Relaxed structures from a DFT study of these cases:
- a 2-atom Ag cluster on Mo(110)
- a single Ag adatom on Mo(110)
- a 3-atom Ag cluster on Mo(110)
- a 4-atom Ag cluster on Mo(110)
- a 5-atom Ag cluster on Mo(110)
- a 6-atom Ag cluster on Mo(110)

They can include metastable forms and reference structures, such as a clean host or a free molecule. Learned potentials proposed many of the starting structures, and made any amorphous part.

A slab (Ag3Mo96), relaxed in r2SCAN+rVV10 with the first 48 atoms held:
99
Lattice="10.8887 -7.6995 0 7.2591 10.266 0 0 0 25.2" pbc="T T F"
Mo 7.259 -5.133 2
Mo 9.981 -5.133 2
Mo 3.63 -2.566 2
Mo 6.352 -2.566 2
Mo 9.074 -2.566 2
Mo 11.796 -2.566 2
Mo 0 0 2
Mo 2.722 0 2
Mo 5.444 0 2
Mo 8.166 0 2
Mo 10.889 0 2
Mo 13.611 0 2
Mo 1.815 2.566 2
Mo 4.537 2.566 2
Mo 7.259 2.566 2
Mo 9.981 2.566 2
Mo 12.704 2.566 2
Mo 15.426 2.566 2
Mo 3.63 5.133 2
Mo 6.352 5.133 2
Mo 9.074 5.133 2
Mo 11.796 5.133 2
Mo 5.444 7.7 2
Mo 8.166 7.7 2
Mo 9.074 -6.416 4.223
Mo 5.444 -3.85 4.223
Mo 8.166 -3.85 4.223
Mo 10.889 -3.85 4.223
Mo 1.815 -1.283 4.223
Mo 4.537 -1.283 4.223
Mo 7.259 -1.283 4.223
Mo 9.981 -1.283 4.223
Mo 12.704 -1.283 4.223
Mo 0.907 1.283 4.223
Mo 3.63 1.283 4.223
Mo 6.352 1.283 4.223
Mo 9.074 1.283 4.223
Mo 11.796 1.283 4.223
Mo 14.518 1.283 4.223
Mo 2.722 3.85 4.223
Mo 5.444 3.85 4.223
Mo 8.166 3.85 4.223
Mo 10.889 3.85 4.223
Mo 13.611 3.85 4.223
Mo 4.537 6.416 4.223
Mo 7.259 6.416 4.223
Mo 9.981 6.416 4.223
Mo 6.352 8.983 4.223
Mo 5.444 0 6.408
Mo 7.267 2.578 6.438
Mo 9.074 5.133 6.424
Mo 10.881 7.688 6.438
Mo 7.255 -5.128 6.458
Mo 9.982 -5.133 6.457
Mo 6.357 -2.572 6.453
Mo 9.069 -2.563 6.454
Mo 11.796 -2.567 6.457
Mo 0.006 -0.002 6.457
Mo 2.715 0.003 6.453
Mo 8.174 -0.003 6.453
Mo 10.883 0.003 6.458
Mo 13.61 -0.001 6.453
Mo 1.82 2.563 6.453
Mo 4.531 2.572 6.453
Mo 9.984 2.565 6.456
Mo 12.703 2.567 6.456
Mo 15.426 2.567 6.453
Mo 3.634 5.128 6.457
Mo 6.349 5.135 6.456
Mo 11.798 5.131 6.456
Mo 5.445 7.699 6.456
Mo 8.164 7.701 6.456
Mo 4.539 -1.285 8.539
Mo 6.355 1.282 8.539
Mo 9.074 -6.416 8.586
Mo 10.889 -3.85 8.587
Mo 8.16 -3.844 8.595
Mo 7.268 -1.29 8.617
Mo 9.973 -1.279 8.595
Mo 12.703 -1.284 8.586
Mo 15.423 -1.284 8.593
Mo 0.916 1.279 8.596
Mo 3.617 1.292 8.616
Mo 9.075 1.286 8.625
Mo 11.797 1.281 8.593
Mo 14.518 1.283 8.587
Mo 17.241 1.286 8.593
Mo 2.729 3.842 8.596
Mo 13.613 3.85 8.593
Mo 5.445 3.854 8.624
Mo 8.186 3.876 8.575
Mo 10.885 3.852 8.598
Mo 7.262 6.414 8.598
Mo 9.963 6.389 8.575
Mo 12.701 6.414 8.625
Mo 9.07 8.981 8.625
Ag 3.685 -2.437 10.804
Ag 5.419 0.018 10.809
Ag 7.154 2.472 10.804

A slab (Ag3Mo96), relaxed in r2SCAN+rVV10 with the first 48 atoms held:
99
Lattice="10.8887 -7.6995 0 7.2591 10.266 0 0 0 25.2" pbc="T T F"
Mo 7.259 -5.133 2
Mo 9.981 -5.133 2
Mo 3.63 -2.566 2
Mo 6.352 -2.566 2
Mo 9.074 -2.566 2
Mo 11.796 -2.566 2
Mo 0 0 2
Mo 2.722 0 2
Mo 5.444 0 2
Mo 8.166 0 2
Mo 10.889 0 2
Mo 13.611 0 2
Mo 1.815 2.566 2
Mo 4.537 2.566 2
Mo 7.259 2.566 2
Mo 9.981 2.566 2
Mo 12.704 2.566 2
Mo 15.426 2.566 2
Mo 3.63 5.133 2
Mo 6.352 5.133 2
Mo 9.074 5.133 2
Mo 11.796 5.133 2
Mo 5.444 7.7 2
Mo 8.166 7.7 2
Mo 9.074 -6.416 4.223
Mo 5.444 -3.85 4.223
Mo 8.166 -3.85 4.223
Mo 10.889 -3.85 4.223
Mo 1.815 -1.283 4.223
Mo 4.537 -1.283 4.223
Mo 7.259 -1.283 4.223
Mo 9.981 -1.283 4.223
Mo 12.704 -1.283 4.223
Mo 0.907 1.283 4.223
Mo 3.63 1.283 4.223
Mo 6.352 1.283 4.223
Mo 9.074 1.283 4.223
Mo 11.796 1.283 4.223
Mo 14.518 1.283 4.223
Mo 2.722 3.85 4.223
Mo 5.444 3.85 4.223
Mo 8.166 3.85 4.223
Mo 10.889 3.85 4.223
Mo 13.611 3.85 4.223
Mo 4.537 6.416 4.223
Mo 7.259 6.416 4.223
Mo 9.981 6.416 4.223
Mo 6.352 8.983 4.223
Mo 6.348 -2.564 6.45
Mo 9.079 -2.554 6.437
Mo 11.801 -2.56 6.448
Mo 10.893 0.01 6.439
Mo 12.695 2.559 6.439
Mo 15.421 2.559 6.448
Mo 14.509 5.124 6.437
Mo 9.988 -5.138 6.455
Mo 3.637 -2.568 6.461
Mo 2.722 0 6.457
Mo 5.449 -0.007 6.461
Mo 8.164 0.004 6.454
Mo 13.611 -0.001 6.452
Mo 1.815 2.569 6.45
Mo 4.534 2.564 6.454
Mo 7.257 2.566 6.455
Mo 9.976 2.57 6.452
Mo 3.632 5.133 6.456
Mo 6.353 5.132 6.452
Mo 9.074 5.135 6.455
Mo 11.792 5.134 6.454
Mo 5.445 7.697 6.455
Mo 8.168 7.703 6.455
Mo 7.257 10.265 6.45
Mo 8.129 -3.823 8.559
Mo 10.917 -3.827 8.614
Mo 1.809 -1.275 8.592
Mo 4.552 -1.293 8.595
Mo 7.266 -1.283 8.63
Mo 12.701 -1.28 8.585
Mo 9.993 -1.246 8.577
Mo 0.915 1.278 8.616
Mo 3.62 1.286 8.592
Mo 6.351 1.279 8.593
Mo 9.067 1.282 8.592
Mo 11.798 1.282 8.571
Mo 14.514 1.284 8.585
Mo 2.718 3.844 8.595
Mo 5.444 3.846 8.588
Mo 13.58 3.826 8.577
Mo 16.321 3.815 8.614
Mo 8.159 3.855 8.585
Mo 10.887 3.856 8.592
Mo 4.543 6.412 8.587
Mo 7.263 6.418 8.588
Mo 9.985 6.419 8.593
Mo 12.705 6.408 8.63
Mo 6.356 8.989 8.596
Ag 7.462 -5.187 10.823
Ag 9.193 -2.74 10.824
Ag 10.326 -5.377 10.866

A slab (Ag3Mo96), relaxed in RPBE with the first 48 atoms held:
99
Lattice="10.9981 -7.7769 0 7.3321 10.3691 0 0 0 25.4533" pbc="T T F"
Mo 7.332 -5.185 2.02
Mo 10.081 -5.185 2.02
Mo 3.667 -2.592 2.02
Mo 6.416 -2.592 2.02
Mo 9.165 -2.592 2.02
Mo 11.915 -2.592 2.02
Mo 0 0 2.02
Mo 2.749 0 2.02
Mo 5.499 0 2.02
Mo 8.248 0 2.02
Mo 10.998 0 2.02
Mo 13.748 0 2.02
Mo 1.833 2.592 2.02
Mo 4.583 2.592 2.02
Mo 7.332 2.592 2.02
Mo 10.081 2.592 2.02
Mo 12.832 2.592 2.02
Mo 15.581 2.592 2.02
Mo 3.667 5.185 2.02
Mo 6.416 5.185 2.02
Mo 9.165 5.185 2.02
Mo 11.915 5.185 2.02
Mo 5.499 7.777 2.02
Mo 8.248 7.777 2.02
Mo 9.165 -6.481 4.265
Mo 5.499 -3.889 4.265
Mo 8.248 -3.889 4.265
Mo 10.998 -3.889 4.265
Mo 1.833 -1.296 4.265
Mo 4.583 -1.296 4.265
Mo 7.332 -1.296 4.265
Mo 10.081 -1.296 4.265
Mo 12.832 -1.296 4.265
Mo 0.916 1.296 4.265
Mo 3.667 1.296 4.265
Mo 6.416 1.296 4.265
Mo 9.165 1.296 4.265
Mo 11.915 1.296 4.265
Mo 14.664 1.296 4.265
Mo 2.749 3.889 4.265
Mo 5.499 3.889 4.265
Mo 8.248 3.889 4.265
Mo 10.998 3.889 4.265
Mo 13.748 3.889 4.265
Mo 4.583 6.48 4.265
Mo 7.332 6.48 4.265
Mo 10.081 6.48 4.265
Mo 6.416 9.073 4.265
Mo 7.335 -5.182 6.519
Mo 10.083 -5.188 6.517
Mo 12.825 -5.18 6.523
Mo 6.411 -2.586 6.525
Mo 9.166 -2.593 6.522
Mo 11.918 -2.592 6.516
Mo 2.744 -0.01 6.504
Mo 5.501 -0.002 6.517
Mo 8.241 0.002 6.525
Mo 10.997 -0.003 6.519
Mo 13.747 0.002 6.52
Mo 4.59 2.601 6.504
Mo 7.336 2.591 6.519
Mo 10.082 2.59 6.519
Mo 12.831 2.593 6.518
Mo 15.579 2.592 6.52
Mo 3.67 5.19 6.513
Mo 6.423 5.192 6.502
Mo 9.17 5.181 6.516
Mo 11.916 5.185 6.519
Mo 5.498 7.777 6.517
Mo 8.244 7.767 6.502
Mo 11 7.774 6.52
Mo 7.328 10.363 6.514
Mo 7.332 6.481 8.646
Mo 9.169 -6.475 8.673
Mo 11.888 -6.502 8.699
Mo 5.499 -3.882 8.669
Mo 8.257 -3.891 8.669
Mo 10.99 -3.883 8.698
Mo 13.758 -3.856 8.699
Mo 4.577 -1.301 8.707
Mo 7.318 -1.286 8.672
Mo 10.087 -1.304 8.669
Mo 12.828 -1.301 8.673
Mo 3.697 1.274 8.654
Mo 6.419 1.302 8.707
Mo 9.159 1.295 8.669
Mo 11.912 1.293 8.663
Mo 14.661 1.298 8.665
Mo 5.529 3.914 8.653
Mo 8.25 3.883 8.67
Mo 11.003 3.885 8.662
Mo 13.749 3.892 8.663
Mo 4.586 6.481 8.662
Mo 10.087 6.481 8.67
Mo 9.151 9.036 8.653
Mo 6.416 9.07 8.662
Ag 12.472 -4.93 11.026
Ag 2.662 0.117 10.979
Ag 4.443 2.636 10.979

A slab (Ag3Mo96), relaxed in PBEsol with the first 48 atoms held:
99
Lattice="10.8412 -7.6659 0 7.2275 10.2212 0 0 0 25.0901" pbc="T T F"
Mo 7.227 -5.111 1.991
Mo 9.938 -5.111 1.991
Mo 3.614 -2.555 1.991
Mo 6.324 -2.555 1.991
Mo 9.034 -2.555 1.991
Mo 11.745 -2.555 1.991
Mo 0 0 1.991
Mo 2.71 0 1.991
Mo 5.42 0 1.991
Mo 8.13 0 1.991
Mo 10.841 0 1.991
Mo 13.552 0 1.991
Mo 1.807 2.555 1.991
Mo 4.517 2.555 1.991
Mo 7.227 2.555 1.991
Mo 9.937 2.555 1.991
Mo 12.649 2.555 1.991
Mo 15.359 2.555 1.991
Mo 3.614 5.111 1.991
Mo 6.324 5.111 1.991
Mo 9.035 5.111 1.991
Mo 11.745 5.111 1.991
Mo 5.42 7.666 1.991
Mo 8.13 7.666 1.991
Mo 9.034 -6.388 4.205
Mo 5.42 -3.833 4.205
Mo 8.13 -3.833 4.205
Mo 10.841 -3.833 4.205
Mo 1.807 -1.277 4.205
Mo 4.517 -1.277 4.205
Mo 7.227 -1.278 4.205
Mo 9.938 -1.278 4.205
Mo 12.649 -1.277 4.205
Mo 0.903 1.277 4.205
Mo 3.614 1.277 4.205
Mo 6.324 1.277 4.205
Mo 9.034 1.277 4.205
Mo 11.745 1.277 4.205
Mo 14.455 1.277 4.205
Mo 2.71 3.833 4.205
Mo 5.42 3.833 4.205
Mo 8.13 3.833 4.205
Mo 10.841 3.833 4.205
Mo 13.552 3.833 4.205
Mo 4.517 6.388 4.205
Mo 7.227 6.388 4.205
Mo 9.938 6.388 4.205
Mo 6.324 8.944 4.205
Mo 7.23 -5.108 6.422
Mo 9.939 -5.113 6.421
Mo 12.642 -5.106 6.425
Mo 3.616 -2.558 6.424
Mo 9.036 -2.556 6.426
Mo 11.748 -2.556 6.421
Mo 6.32 -2.549 6.428
Mo 2.703 -0.012 6.404
Mo 5.423 -0.002 6.421
Mo 8.123 0.002 6.428
Mo 10.839 -0.004 6.422
Mo 13.55 0.002 6.423
Mo 4.526 2.567 6.404
Mo 7.231 2.554 6.423
Mo 9.938 2.553 6.421
Mo 12.648 2.556 6.42
Mo 15.357 2.556 6.423
Mo 3.618 5.118 6.415
Mo 6.332 5.118 6.405
Mo 9.039 5.107 6.42
Mo 11.747 5.112 6.421
Mo 5.42 7.667 6.42
Mo 8.127 7.656 6.405
Mo 7.222 10.215 6.415
Mo 5.42 -3.827 8.546
Mo 8.141 -3.835 8.546
Mo 7.212 -1.267 8.549
Mo 9.943 -1.286 8.546
Mo 3.644 1.257 8.509
Mo 9.028 1.276 8.546
Mo 11.741 1.275 8.54
Mo 14.451 1.281 8.541
Mo 8.135 3.828 8.548
Mo 10.847 3.829 8.539
Mo 13.553 3.837 8.54
Mo 5.454 3.861 8.533
Mo 4.52 6.391 8.54
Mo 7.228 6.388 8.523
Mo 9.944 6.386 8.548
Mo 6.323 8.94 8.54
Mo 9.019 8.902 8.533
Mo 9.036 -6.384 8.551
Mo 11.714 -6.417 8.571
Mo 10.838 -3.83 8.58
Mo 13.568 -3.794 8.571
Mo 4.509 -1.282 8.588
Mo 12.645 -1.28 8.551
Mo 6.325 1.287 8.588
Ag 2.631 0.15 10.749
Ag 4.349 2.579 10.749
Ag 12.345 -4.896 10.795

A slab (Ag4Mo96), relaxed in r2SCAN+rVV10 with the first 48 atoms held:
100
Lattice="10.8887 -7.6995 0 7.2591 10.266 0 0 0 25.2" pbc="T T F"
Mo 7.259 -5.133 2
Mo 9.981 -5.133 2
Mo 3.63 -2.566 2
Mo 6.352 -2.566 2
Mo 9.074 -2.566 2
Mo 11.796 -2.566 2
Mo 0 0 2
Mo 2.722 0 2
Mo 5.444 0 2
Mo 8.166 0 2
Mo 10.889 0 2
Mo 13.611 0 2
Mo 1.815 2.566 2
Mo 4.537 2.566 2
Mo 7.259 2.566 2
Mo 9.981 2.566 2
Mo 12.704 2.566 2
Mo 15.426 2.566 2
Mo 3.63 5.133 2
Mo 6.352 5.133 2
Mo 9.074 5.133 2
Mo 11.796 5.133 2
Mo 5.444 7.7 2
Mo 8.166 7.7 2
Mo 9.074 -6.416 4.223
Mo 5.444 -3.85 4.223
Mo 8.166 -3.85 4.223
Mo 10.889 -3.85 4.223
Mo 1.815 -1.283 4.223
Mo 4.537 -1.283 4.223
Mo 7.259 -1.283 4.223
Mo 9.981 -1.283 4.223
Mo 12.704 -1.283 4.223
Mo 0.907 1.283 4.223
Mo 3.63 1.283 4.223
Mo 6.352 1.283 4.223
Mo 9.074 1.283 4.223
Mo 11.796 1.283 4.223
Mo 14.518 1.283 4.223
Mo 2.722 3.85 4.223
Mo 5.444 3.85 4.223
Mo 8.166 3.85 4.223
Mo 10.889 3.85 4.223
Mo 13.611 3.85 4.223
Mo 4.537 6.416 4.223
Mo 7.259 6.416 4.223
Mo 9.981 6.416 4.223
Mo 6.352 8.983 4.223
Mo 7.272 -5.126 6.436
Mo 3.626 -2.562 6.449
Mo 6.357 -2.558 6.443
Mo 9.079 -2.562 6.447
Mo 8.171 0.01 6.437
Mo 10.885 -0.01 6.437
Mo 9.976 2.562 6.447
Mo 12.698 2.557 6.442
Mo 15.429 2.562 6.449
Mo 11.783 5.126 6.437
Mo 9.979 -5.131 6.458
Mo 11.798 -2.571 6.454
Mo 2.725 -0.005 6.457
Mo 5.441 0.006 6.456
Mo 13.614 -0.006 6.456
Mo 16.33 0.005 6.457
Mo 1.813 2.563 6.455
Mo 4.535 2.566 6.453
Mo 7.258 2.571 6.455
Mo 18.144 2.567 6.461
Mo 3.631 5.134 6.453
Mo 6.353 5.136 6.455
Mo 9.076 5.131 6.457
Mo 8.17 7.699 6.46
Mo 9.075 -6.412 8.628
Mo 11.787 -6.418 8.591
Mo 10.885 -3.856 8.598
Mo 5.431 -3.831 8.558
Mo 8.196 -3.821 8.619
Mo 1.831 -1.293 8.594
Mo 4.536 -1.274 8.626
Mo 9.979 -1.283 8.577
Mo 12.709 -1.292 8.594
Mo 15.425 -1.278 8.592
Mo 7.28 -1.242 8.574
Mo 11.776 1.242 8.574
Mo 3.63 1.279 8.592
Mo 6.347 1.292 8.594
Mo 9.077 1.284 8.577
Mo 14.519 1.274 8.627
Mo 17.225 1.294 8.594
Mo 2.726 3.846 8.586
Mo 10.859 3.822 8.619
Mo 13.625 3.83 8.557
Mo 5.44 3.854 8.586
Mo 8.171 3.856 8.598
Mo 7.269 6.418 8.591
Mo 9.98 6.413 8.628
Ag 6.348 -2.637 10.825
Ag 12.694 2.648 10.825
Ag 14.588 4.939 10.867
Ag 11.712 5.337 10.869

A slab (Ag4Mo96), relaxed in r2SCAN+rVV10 with the first 48 atoms held:
100
Lattice="10.8887 -7.6995 0 7.2591 10.266 0 0 0 25.2" pbc="T T F"
Mo 7.259 -5.133 2
Mo 9.981 -5.133 2
Mo 3.63 -2.566 2
Mo 6.352 -2.566 2
Mo 9.074 -2.566 2
Mo 11.796 -2.566 2
Mo 0 0 2
Mo 2.722 0 2
Mo 5.444 0 2
Mo 8.166 0 2
Mo 10.889 0 2
Mo 13.611 0 2
Mo 1.815 2.566 2
Mo 4.537 2.566 2
Mo 7.259 2.566 2
Mo 9.981 2.566 2
Mo 12.704 2.566 2
Mo 15.426 2.566 2
Mo 3.63 5.133 2
Mo 6.352 5.133 2
Mo 9.074 5.133 2
Mo 11.796 5.133 2
Mo 5.444 7.7 2
Mo 8.166 7.7 2
Mo 9.074 -6.416 4.223
Mo 5.444 -3.85 4.223
Mo 8.166 -3.85 4.223
Mo 10.889 -3.85 4.223
Mo 1.815 -1.283 4.223
Mo 4.537 -1.283 4.223
Mo 7.259 -1.283 4.223
Mo 9.981 -1.283 4.223
Mo 12.704 -1.283 4.223
Mo 0.907 1.283 4.223
Mo 3.63 1.283 4.223
Mo 6.352 1.283 4.223
Mo 9.074 1.283 4.223
Mo 11.796 1.283 4.223
Mo 14.518 1.283 4.223
Mo 2.722 3.85 4.223
Mo 5.444 3.85 4.223
Mo 8.166 3.85 4.223
Mo 10.889 3.85 4.223
Mo 13.611 3.85 4.223
Mo 4.537 6.416 4.223
Mo 7.259 6.416 4.223
Mo 9.981 6.416 4.223
Mo 6.352 8.983 4.223
Mo 6.349 -2.577 6.445
Mo 9.068 -2.576 6.436
Mo 11.8 -2.569 6.449
Mo 10.896 0.008 6.437
Mo 9.99 2.573 6.445
Mo 12.712 2.577 6.431
Mo 11.796 5.133 6.448
Mo 14.511 5.121 6.431
Mo 9.981 -5.135 6.458
Mo 12.699 -5.127 6.461
Mo 14.512 -2.564 6.461
Mo 0.001 0.001 6.455
Mo 2.726 0.002 6.455
Mo 5.446 -0.002 6.454
Mo 8.158 0.006 6.453
Mo 13.612 0.001 6.458
Mo 4.539 2.565 6.46
Mo 7.262 2.566 6.454
Mo 15.43 2.563 6.45
Mo 6.351 5.129 6.455
Mo 9.073 5.135 6.455
Mo 5.444 7.698 6.455
Mo 8.165 7.701 6.454
Mo 10.887 7.699 6.455
Mo 10.005 -1.3 8.542
Mo 9.081 -6.412 8.594
Mo 11.792 -6.407 8.59
Mo 5.452 -3.853 8.586
Mo 8.152 -3.877 8.587
Mo 10.874 -3.848 8.635
Mo 13.591 -3.836 8.592
Mo 1.815 -1.281 8.586
Mo 4.541 -1.279 8.597
Mo 7.228 -1.318 8.603
Mo 12.697 -1.27 8.635
Mo 15.415 -1.282 8.59
Mo 3.647 1.278 8.588
Mo 6.367 1.273 8.636
Mo 9.096 1.324 8.603
Mo 11.817 1.306 8.587
Mo 14.517 1.275 8.594
Mo 5.455 3.835 8.588
Mo 8.163 3.845 8.597
Mo 10.894 3.844 8.585
Mo 13.609 3.851 8.563
Mo 7.257 6.415 8.586
Mo 9.975 6.421 8.586
Mo 6.357 8.979 8.586
Ag 9.087 -2.501 10.841
Ag 10.831 -0.035 10.841
Ag 7.919 0.174 10.864
Ag 9.327 -0.821 12.973

A slab (Ag4Mo96), relaxed in RPBE with the first 48 atoms held:
100
Lattice="10.9981 -7.7769 0 7.3321 10.3691 0 0 0 25.4533" pbc="T T F"
Mo 7.332 -5.185 2.02
Mo 10.081 -5.185 2.02
Mo 3.667 -2.592 2.02
Mo 6.416 -2.592 2.02
Mo 9.165 -2.592 2.02
Mo 11.915 -2.592 2.02
Mo 0 0 2.02
Mo 2.749 0 2.02
Mo 5.499 0 2.02
Mo 8.248 0 2.02
Mo 10.998 0 2.02
Mo 13.748 0 2.02
Mo 1.833 2.592 2.02
Mo 4.583 2.592 2.02
Mo 7.332 2.592 2.02
Mo 10.081 2.592 2.02
Mo 12.832 2.592 2.02
Mo 15.581 2.592 2.02
Mo 3.667 5.185 2.02
Mo 6.416 5.185 2.02
Mo 9.165 5.185 2.02
Mo 11.915 5.185 2.02
Mo 5.499 7.777 2.02
Mo 8.248 7.777 2.02
Mo 9.165 -6.481 4.265
Mo 5.499 -3.889 4.265
Mo 8.248 -3.889 4.265
Mo 10.998 -3.889 4.265
Mo 1.833 -1.296 4.265
Mo 4.583 -1.296 4.265
Mo 7.332 -1.296 4.265
Mo 10.081 -1.296 4.265
Mo 12.832 -1.296 4.265
Mo 0.916 1.296 4.265
Mo 3.667 1.296 4.265
Mo 6.416 1.296 4.265
Mo 9.165 1.296 4.265
Mo 11.915 1.296 4.265
Mo 14.664 1.296 4.265
Mo 2.749 3.889 4.265
Mo 5.499 3.889 4.265
Mo 8.248 3.889 4.265
Mo 10.998 3.889 4.265
Mo 13.748 3.889 4.265
Mo 4.583 6.48 4.265
Mo 7.332 6.48 4.265
Mo 10.081 6.48 4.265
Mo 6.416 9.073 4.265
Mo 7.341 -5.179 6.507
Mo 10.077 -5.182 6.524
Mo 3.664 -2.59 6.515
Mo 6.421 -2.586 6.511
Mo 9.17 -2.588 6.511
Mo 11.916 -2.597 6.518
Mo 2.752 -0.006 6.522
Mo 5.496 0.005 6.521
Mo 8.253 0.011 6.499
Mo 10.994 -0.011 6.499
Mo 13.751 -0.006 6.521
Mo 16.494 0.007 6.522
Mo 1.831 2.589 6.519
Mo 4.581 2.591 6.517
Mo 7.33 2.597 6.519
Mo 10.077 2.588 6.511
Mo 12.826 2.585 6.511
Mo 15.582 2.59 6.515
Mo 18.325 2.594 6.525
Mo 3.668 5.186 6.517
Mo 6.418 5.188 6.52
Mo 9.169 5.182 6.523
Mo 11.906 5.179 6.507
Mo 8.254 7.776 6.525
Mo 11.895 1.255 8.65
Mo 9.167 -6.477 8.706
Mo 11.906 -6.48 8.668
Mo 5.488 -3.868 8.658
Mo 8.276 -3.861 8.7
Mo 10.994 -3.893 8.674
Mo 1.849 -1.306 8.67
Mo 4.581 -1.284 8.703
Mo 7.353 -1.255 8.65
Mo 10.078 -1.296 8.652
Mo 12.836 -1.305 8.669
Mo 15.58 -1.293 8.669
Mo 3.667 1.293 8.669
Mo 6.411 1.305 8.669
Mo 9.169 1.296 8.652
Mo 14.665 1.284 8.703
Mo 17.398 1.306 8.67
Mo 2.753 3.884 8.663
Mo 5.495 3.893 8.663
Mo 8.253 3.893 8.675
Mo 10.971 3.861 8.7
Mo 13.76 3.866 8.656
Mo 7.341 6.48 8.668
Mo 10.079 6.478 8.706
Ag 6.415 -2.619 10.992
Ag 12.817 2.629 10.989
Ag 14.782 4.976 11.032
Ag 11.783 5.402 11.034

A slab (Ag4Mo96), relaxed in PBEsol with the first 48 atoms held:
100
Lattice="10.8412 -7.6659 0 7.2275 10.2212 0 0 0 25.0901" pbc="T T F"
Mo 7.227 -5.111 1.991
Mo 9.938 -5.111 1.991
Mo 3.614 -2.555 1.991
Mo 6.324 -2.555 1.991
Mo 9.034 -2.555 1.991
Mo 11.745 -2.555 1.991
Mo 0 0 1.991
Mo 2.71 0 1.991
Mo 5.42 0 1.991
Mo 8.13 0 1.991
Mo 10.841 0 1.991
Mo 13.552 0 1.991
Mo 1.807 2.555 1.991
Mo 4.517 2.555 1.991
Mo 7.227 2.555 1.991
Mo 9.937 2.555 1.991
Mo 12.649 2.555 1.991
Mo 15.359 2.555 1.991
Mo 3.614 5.111 1.991
Mo 6.324 5.111 1.991
Mo 9.035 5.111 1.991
Mo 11.745 5.111 1.991
Mo 5.42 7.666 1.991
Mo 8.13 7.666 1.991
Mo 9.034 -6.388 4.205
Mo 5.42 -3.833 4.205
Mo 8.13 -3.833 4.205
Mo 10.841 -3.833 4.205
Mo 1.807 -1.277 4.205
Mo 4.517 -1.277 4.205
Mo 7.227 -1.278 4.205
Mo 9.938 -1.278 4.205
Mo 12.649 -1.277 4.205
Mo 0.903 1.277 4.205
Mo 3.614 1.277 4.205
Mo 6.324 1.277 4.205
Mo 9.034 1.277 4.205
Mo 11.745 1.277 4.205
Mo 14.455 1.277 4.205
Mo 2.71 3.833 4.205
Mo 5.42 3.833 4.205
Mo 8.13 3.833 4.205
Mo 10.841 3.833 4.205
Mo 13.552 3.833 4.205
Mo 4.517 6.388 4.205
Mo 7.227 6.388 4.205
Mo 9.938 6.388 4.205
Mo 6.324 8.944 4.205
Mo 7.239 -5.102 6.403
Mo 9.935 -5.108 6.428
Mo 3.611 -2.553 6.419
Mo 9.04 -2.551 6.414
Mo 11.746 -2.56 6.423
Mo 6.331 -2.545 6.41
Mo 2.713 -0.006 6.425
Mo 5.417 0.005 6.426
Mo 8.135 0.011 6.404
Mo 10.837 -0.011 6.404
Mo 13.555 -0.005 6.426
Mo 16.259 0.007 6.425
Mo 12.641 2.545 6.41
Mo 1.805 2.551 6.422
Mo 4.515 2.554 6.42
Mo 7.226 2.56 6.423
Mo 9.933 2.551 6.415
Mo 15.361 2.553 6.419
Mo 18.064 2.556 6.428
Mo 3.616 5.112 6.42
Mo 6.326 5.115 6.423
Mo 9.037 5.108 6.428
Mo 11.733 5.102 6.404
Mo 8.135 7.665 6.428
Mo 11.737 -6.388 8.545
Mo 5.409 -3.815 8.509
Mo 1.823 -1.289 8.547
Mo 9.935 -1.278 8.531
Mo 12.653 -1.288 8.548
Mo 15.358 -1.274 8.546
Mo 7.248 -1.234 8.531
Mo 11.724 1.235 8.531
Mo 3.614 1.274 8.546
Mo 6.319 1.288 8.548
Mo 9.037 1.278 8.531
Mo 17.149 1.289 8.547
Mo 2.714 3.828 8.54
Mo 5.417 3.838 8.54
Mo 13.565 3.813 8.508
Mo 7.236 6.389 8.545
Mo 9.036 -6.382 8.587
Mo 8.16 -3.803 8.578
Mo 10.839 -3.838 8.554
Mo 4.519 -1.267 8.585
Mo 14.453 1.267 8.585
Mo 8.133 3.838 8.554
Mo 10.812 3.803 8.578
Mo 9.936 6.382 8.586
Ag 6.326 -2.632 10.752
Ag 12.635 2.641 10.752
Ag 14.524 4.912 10.799
Ag 11.663 5.319 10.801
